Relaxed structures from a DFT study of Zr(NMe2)4 adsorbed on Si(100)-(2×1), with one F on each dimer atom

They can include metastable forms and reference structures, such as a clean host or a free molecule. Learned potentials proposed many of the starting structures, and made any amorphous part.

A slab (C8F8H40N4Si56Zr), relaxed in r2SCAN+rVV10 with the first 32 atoms held:
117
Lattice="10.8715 0 0 0 10.8715 0 0 0 34" pbc="T T F"
H 0.805 0.805 5.004
H 6.24 0.804 5
H 1.912 1.912 5.004
H 7.35 1.914 5
H 3.523 3.523 5.004
H 8.957 3.522 5
H 4.63 4.63 5.004
H 10.068 4.632 5
H 0.804 6.24 5
H 6.241 6.241 5.004
H 7.348 7.348 5.004
H 1.914 7.35 5
H 3.522 8.957 5
H 8.959 8.959 5.004
H 4.632 10.068 5
H 10.066 10.066 5.004
Si 0 0 5.927
Si 5.436 0 5.927
Si 2.718 2.718 5.927
Si 8.154 2.718 5.927
Si 0 5.436 5.927
Si 5.436 5.436 5.927
Si 2.718 8.154 5.927
Si 8.154 8.154 5.927
Si 4.077 1.359 7.286
Si 9.513 1.359 7.286
Si 1.359 4.077 7.286
Si 6.795 4.077 7.286
Si 4.077 6.795 7.286
Si 9.513 6.795 7.286
Si 1.359 9.513 7.286
Si 6.795 9.513 7.286
Si 8.132 0.022 8.634
Si 5.443 2.709 8.639
Si 10.858 2.737 8.647
Si 8.177 5.417 8.647
Si 2.698 5.451 8.644
Si 0.032 8.12 8.634
Si 5.416 8.173 8.644
Si 2.735 10.857 8.653
Si 4.068 4.079 9.947
Si 6.784 6.784 9.933
Si 9.522 9.505 9.894
Si 1.371 1.379 9.954
Si 6.791 1.374 10.045
Si 9.531 4.085 10.075
Si 1.366 6.787 10.075
Si 4.063 9.497 10.073
Si 8.167 8.155 11.22
Si 0.001 10.85 11.227
Si 2.706 2.755 11.318
Si 5.413 5.443 11.275
Si 5.421 0.024 11.419
Si 8.155 2.727 11.435
Si 0.025 5.431 11.493
Si 2.743 8.1 11.483
Si 6.849 9.484 12.64
Si 9.557 1.287 12.671
Si 4.036 1.42 12.737
Si 6.747 4.135 12.71
Si 9.458 6.86 12.719
Si 1.301 9.537 12.695
Si 1.412 4.043 12.849
Si 4.071 6.625 12.802
Si 5.911 7.701 13.808
Si 2.219 0.464 13.887
Si 0.486 2.145 13.9
Si 7.606 5.99 13.871
Si 10.329 8.694 13.901
Si 8.62 10.389 13.88
Si 4.992 3.197 13.956
Si 3.197 4.777 14.261
H 1.744 7.141 15.205
H 3.383 7.816 15.192
F 5.66 8.219 15.326
F 0.002 2.337 15.424
F 5.498 2.725 15.416
F 7.874 5.668 15.433
F 10.655 8.335 15.446
F 8.23 10.779 15.39
F 2.582 10.867 15.387
F 2.606 3.418 15.535
H 5.362 5.831 15.651
C 2.704 7.141 15.72
N 3.21 5.763 15.806
H 9.992 4.608 15.9
H 0.362 5.799 16.329
C 4.569 5.707 16.395
C 10.487 5.101 16.745
H 2.552 7.532 16.729
H 4.752 4.73 16.866
H 4.686 6.5 17.129
H 2.173 1.631 17.174
H 9.742 5.728 17.253
H 9.601 2.683 17.491
Zr 2.225 4.394 17.547
H 3.825 1.152 17.57
N 0.239 4.146 17.634
C 2.903 1.58 17.987
C 10.182 3.228 18.245
N 3.12 2.89 18.581
H 2.505 0.876 18.731
H 10.722 2.502 18.855
H 9.473 3.761 18.894
N 2.453 5.969 18.872
H 0.414 6.496 18.91
H 1.527 7.872 19.036
H 4.529 5.76 19.204
H 3.961 7.44 19.168
C 1.367 6.821 19.326
H 5.003 2.475 19.451
C 3.695 6.413 19.47
C 3.996 2.825 19.726
H 4.088 3.802 20.199
H 1.282 6.801 20.422
H 3.606 2.126 20.478
H 3.622 6.415 20.567

A slab (C8F8H40N4Si56Zr), relaxed in r2SCAN+rVV10 with the first 32 atoms held:
117
Lattice="10.8715 0 0 0 10.8715 0 0 0 34" pbc="T T F"
H 0.805 0.805 5.004
H 6.24 0.804 5
H 1.912 1.912 5.004
H 7.35 1.914 5
H 3.523 3.523 5.004
H 8.957 3.522 5
H 4.63 4.63 5.004
H 10.068 4.632 5
H 0.804 6.24 5
H 6.241 6.241 5.004
H 7.348 7.348 5.004
H 1.914 7.35 5
H 3.522 8.957 5
H 8.959 8.959 5.004
H 4.632 10.068 5
H 10.066 10.066 5.004
Si 0 0 5.927
Si 5.436 0 5.927
Si 2.718 2.718 5.927
Si 8.154 2.718 5.927
Si 0 5.436 5.927
Si 5.436 5.436 5.927
Si 2.718 8.154 5.927
Si 8.154 8.154 5.927
Si 4.077 1.359 7.286
Si 9.513 1.359 7.286
Si 1.359 4.077 7.286
Si 6.795 4.077 7.286
Si 4.077 6.795 7.286
Si 9.513 6.795 7.286
Si 1.359 9.513 7.286
Si 6.795 9.513 7.286
Si 8.146 0.011 8.64
Si 5.454 2.705 8.637
Si 8.17 5.413 8.639
Si 2.687 5.472 8.642
Si 0.03 8.134 8.642
Si 2.737 10.844 8.641
Si 10.854 2.733 8.65
Si 5.415 8.171 8.651
Si 1.352 1.331 9.936
Si 4.07 4.095 9.913
Si 6.799 6.789 9.937
Si 9.534 9.508 9.934
Si 6.798 1.356 10.041
Si 9.519 4.093 10.067
Si 1.365 6.815 10.091
Si 4.056 9.498 10.078
Si 2.713 2.722 11.216
Si 8.186 8.136 11.247
Si 5.408 5.454 11.265
Si 0.012 10.846 11.302
Si 8.164 2.705 11.425
Si 5.442 10.862 11.419
Si 10.853 5.477 11.47
Si 2.697 8.175 11.53
Si 9.542 1.285 12.719
Si 4.042 1.426 12.662
Si 1.401 4.032 12.67
Si 6.736 4.109 12.667
Si 6.882 9.463 12.657
Si 4.123 6.754 12.791
Si 9.484 6.908 12.79
Si 1.274 9.57 12.854
Si 7.655 5.899 13.846
Si 2.233 0.589 13.882
Si 0.482 2.239 13.869
Si 4.946 3.209 13.885
Si 3.21 4.879 13.89
Si 6.019 7.656 13.874
Si 8.675 10.316 13.913
Si 10.523 8.511 14.251
F 0.797 7.15 14.74
F 7.986 0.004 15.284
H 3.534 8.45 15.258
F 2.671 0.415 15.432
F 0.126 2.597 15.405
F 5.315 2.832 15.405
F 2.772 5.059 15.433
F 7.945 5.462 15.378
F 5.883 8.076 15.43
N 10.416 8.721 16.111
H 2.175 9.106 16.15
H 8.263 8.741 16.219
C 3.14 8.596 16.279
H 0.718 10.483 16.287
H 9.842 10.782 16.309
H 9.014 7.146 16.361
C 9.125 8.201 16.622
C 10.629 10.095 16.62
H 4.743 6.267 16.707
H 3.793 9.317 16.787
N 2.962 7.378 17.018
Zr 0.956 7.097 17.066
H 9.589 3.775 17.162
H 1.327 3.525 17.408
N 0.148 5.288 17.501
H 8.92 5.36 17.545
C 4.169 6.76 17.503
H 9.105 8.304 17.71
H 10.637 10.054 17.71
C 9.739 4.678 17.767
H 2.208 4.973 17.848
C 1.245 4.46 17.974
H 4.831 7.504 17.965
H 3.935 6.007 18.257
H 9.66 4.386 18.825
H 2.307 9.265 18.795
N 0.673 7.944 18.938
H 1.135 4.223 19.042
H 9.873 6.794 19.492
C 1.512 8.99 19.489
H 0.938 9.902 19.722
C 10.493 7.607 19.873
H 9.835 8.467 20.086
H 1.983 8.667 20.429
H 0.036 7.285 20.84

A slab (C8F8H40N4Si56Zr), relaxed in r2SCAN+rVV10 with the first 32 atoms held:
117
Lattice="10.8715 0 0 0 10.8715 0 0 0 34" pbc="T T F"
H 0.805 0.805 5.004
H 6.24 0.804 5
H 1.912 1.912 5.004
H 7.35 1.914 5
H 3.523 3.523 5.004
H 8.957 3.522 5
H 4.63 4.63 5.004
H 10.068 4.632 5
H 0.804 6.24 5
H 6.241 6.241 5.004
H 7.348 7.348 5.004
H 1.914 7.35 5
H 3.522 8.957 5
H 8.959 8.959 5.004
H 4.632 10.068 5
H 10.066 10.066 5.004
Si 0 0 5.927
Si 5.436 0 5.927
Si 2.718 2.718 5.927
Si 8.154 2.718 5.927
Si 0 5.436 5.927
Si 5.436 5.436 5.927
Si 2.718 8.154 5.927
Si 8.154 8.154 5.927
Si 4.077 1.359 7.286
Si 9.513 1.359 7.286
Si 1.359 4.077 7.286
Si 6.795 4.077 7.286
Si 4.077 6.795 7.286
Si 9.513 6.795 7.286
Si 1.359 9.513 7.286
Si 6.795 9.513 7.286
Si 8.134 0.022 8.643
Si 5.454 2.703 8.644
Si 10.85 2.739 8.642
Si 8.171 5.417 8.642
Si 2.701 5.454 8.645
Si 0.024 8.133 8.641
Si 5.418 8.17 8.643
Si 2.737 10.85 8.64
Si 1.357 1.357 9.924
Si 4.08 4.08 9.94
Si 6.795 6.792 9.936
Si 9.516 9.512 9.923
Si 6.795 1.366 10.067
Si 9.51 4.08 10.068
Si 1.361 6.793 10.07
Si 4.076 9.509 10.065
Si 10.87 0 11.249
Si 2.714 2.712 11.249
Si 8.164 8.151 11.247
Si 5.439 5.438 11.275
Si 5.435 0.001 11.446
Si 8.151 2.728 11.464
Si 10.868 5.437 11.46
Si 2.722 8.149 11.462
Si 9.57 1.307 12.716
Si 4.018 1.409 12.714
Si 1.41 4.014 12.716
Si 4.137 6.745 12.746
Si 9.457 6.852 12.731
Si 6.859 9.461 12.698
Si 1.3 9.566 12.718
Si 6.742 4.139 12.752
Si 2.215 0.496 13.915
Si 0.504 2.209 13.919
Si 4.926 3.209 13.921
Si 3.221 4.918 13.91
Si 7.653 5.952 13.95
Si 5.949 7.677 13.924
Si 10.361 8.67 13.918
Si 8.651 10.376 13.909
F 2.61 0.082 15.416
F 0.098 2.593 15.426
F 5.276 2.776 15.428
F 2.783 5.269 15.415
F 8.103 5.571 15.444
F 5.57 8.192 15.397
F 10.734 8.312 15.44
F 8.258 10.76 15.417
H 5.453 5.453 16.153
H 0.338 5.662 16.169
H 2.004 7.494 16.836
H 2.629 2.853 16.967
H 4.423 6.639 16.974
C 5.204 5.899 17.146
C 0.227 5.46 17.247
H 10.864 4.401 17.366
H 6.28 3.511 17.54
H 6.114 6.428 17.467
H 1.556 1.576 17.555
H 10.233 6.044 17.59
H 3.319 1.387 17.674
C 2.495 2.108 17.767
C 1.782 7.196 17.872
N 1.421 5.797 17.979
N 4.787 4.904 18.086
H 0.986 7.856 18.243
C 5.859 3.996 18.432
H 2.679 7.414 18.475
H 6.686 4.517 18.939
Zr 2.878 4.753 18.955
N 2.474 2.751 19.066
H 5.498 3.204 19.095
H 1.344 1.275 20.064
C 2.299 1.814 20.148
H 3.096 1.055 20.163
N 2.965 5.444 20.887
H 1.264 6.663 20.909
H 2.306 2.338 21.105
H 4.73 4.338 21.184
C 2.091 6.377 21.561
C 4.084 5.046 21.715
H 2.625 7.293 21.858
H 4.708 5.905 22.004
H 1.664 5.941 22.476
H 3.749 4.555 22.64

A slab (C8F8H40N4Si56Zr), relaxed in r2SCAN+rVV10 with the first 32 atoms held:
117
Lattice="10.8715 0 0 0 10.8715 0 0 0 34" pbc="T T F"
H 0.805 0.805 5.004
H 6.24 0.804 5
H 1.912 1.912 5.004
H 7.35 1.914 5
H 3.523 3.523 5.004
H 8.957 3.522 5
H 4.63 4.63 5.004
H 10.068 4.632 5
H 0.804 6.24 5
H 6.241 6.241 5.004
H 7.348 7.348 5.004
H 1.914 7.35 5
H 3.522 8.957 5
H 8.959 8.959 5.004
H 4.632 10.068 5
H 10.066 10.066 5.004
Si 0 0 5.927
Si 5.436 0 5.927
Si 2.718 2.718 5.927
Si 8.154 2.718 5.927
Si 0 5.436 5.927
Si 5.436 5.436 5.927
Si 2.718 8.154 5.927
Si 8.154 8.154 5.927
Si 4.077 1.359 7.286
Si 9.513 1.359 7.286
Si 1.359 4.077 7.286
Si 6.795 4.077 7.286
Si 4.077 6.795 7.286
Si 9.513 6.795 7.286
Si 1.359 9.513 7.286
Si 6.795 9.513 7.286
Si 8.131 0.021 8.641
Si 5.446 2.707 8.643
Si 10.854 2.741 8.647
Si 8.185 5.41 8.639
Si 2.696 5.453 8.649
Si 0.028 8.121 8.639
Si 5.416 8.176 8.64
Si 2.731 10.86 8.642
Si 1.367 1.376 9.942
Si 4.062 4.071 9.949
Si 6.804 6.79 9.909
Si 9.517 9.501 9.906
Si 6.794 1.378 10.06
Si 9.529 4.087 10.084
Si 1.35 6.778 10.086
Si 4.059 9.51 10.06
Si 5.444 5.443 11.235
Si 8.178 8.128 11.233
Si 10.868 10.864 11.223
Si 2.688 2.746 11.314
Si 5.405 0.029 11.423
Si 8.165 2.727 11.459
Si 0.013 5.422 11.522
Si 2.714 8.139 11.462
Si 6.834 9.469 12.614
Si 9.596 1.299 12.692
Si 4.013 1.423 12.747
Si 6.75 4.162 12.713
Si 4.131 6.706 12.711
Si 1.285 9.568 12.702
Si 9.46 6.849 12.767
Si 1.407 4.02 12.858
Si 5.926 7.711 13.847
Si 8.596 10.38 13.835
Si 2.211 0.47 13.938
Si 4.977 3.221 13.933
Si 7.608 5.996 13.933
Si 10.321 8.713 13.907
Si 0.479 2.185 14.031
Si 3.242 4.937 14.037
H 9.24 3.783 14.756
H 1.635 7.039 14.831
H 8.617 2.151 15.128
H 3.276 7.644 15.203
F 0.114 5.336 15.278
F 5.592 8.207 15.347
F 8.112 10.705 15.34
F 5.546 2.77 15.374
F 2.652 10.786 15.387
C 9.266 2.964 15.475
F 7.864 5.693 15.492
C 2.461 6.99 15.537
F 10.646 8.482 15.467
N 10.668 2.514 15.639
N 2.912 5.582 15.67
H 3.212 2.507 16.146
H 4.941 6.102 16.146
H 10.155 0.51 16.218
H 8.883 3.33 16.425
H 2.1 7.343 16.504
C 10.726 1.373 16.579
C 4.095 5.54 16.559
H 0.886 1.074 16.745
H 4.404 4.515 16.739
Zr 0.777 4.621 17.046
C 3.135 2.387 17.231
H 2.904 1.33 17.425
H 10.138 6.931 17.435
H 10.293 1.69 17.53
H 3.83 5.999 17.512
H 4.132 2.574 17.655
N 2.133 3.265 17.767
F 10.024 4.089 17.999
H 0.297 8.194 18.106
N 1.059 6.22 18.291
C 10.825 7.16 18.256
C 1.889 2.989 19.175
H 10.244 7.126 19.189
H 1.561 1.95 19.329
H 2.448 7.455 19.295
C 1.95 6.477 19.394
H 2.725 5.711 19.454
H 1.109 3.642 19.577
H 2.795 3.146 19.777
H 1.413 6.489 20.355
